Relaxed structures from a DFT study of gaseous As(SiH3)2; name: bis(silyl)arsenic

They can include metastable forms and fragments. An ion may have rearranged or come apart. Learned potentials proposed many of the starting structures.

The neutral form of As(SiH3)2 (1 As, 6 H and 2 Si atoms, doublet), relaxed in ωB97X-D3(BJ):
9
pbc="F F F"
As -1.683 0.396 -0.015
Si 0.115 0.689 -1.478
H -0.371 0.984 -2.847
H 0.967 -0.527 -1.518
H 0.938 1.827 -0.998
Si -0.23 -0.662 1.477
H -0.828 -0.72 2.832
H 0.023 -2.044 0.997
H 1.067 0.058 1.55

The cation of As(SiH3)2 (1 As, 6 H and 2 Si atoms, charge +1, singlet), relaxed in ωB97X-D3(BJ):
9
pbc="F F F"
As -1.495 0.223 0.133
Si 0.257 0.741 -1.427
H -0.233 0.233 -2.72
H 1.5 0.081 -0.981
H 0.336 2.211 -1.355
Si -0.07 -0.474 1.696
H -0.605 -1.188 2.869
H -1.09 -1.334 0.212
H 1.399 -0.493 1.574

The anion of As(SiH3)2 (1 As, 6 H and 2 Si atoms, charge -1, singlet), relaxed in ωB97X-D3(BJ):
9
pbc="F F F"
As -1.422 0.93 0.293
Si -0.942 -1.296 0.162
H -2.168 -2.133 0.392
H 0.054 -1.835 1.153
H -0.401 -1.797 -1.15
Si 0.768 1.41 -0.126
H 1.777 0.903 0.869
H 1.329 0.925 -1.435
H 1.005 2.893 -0.158
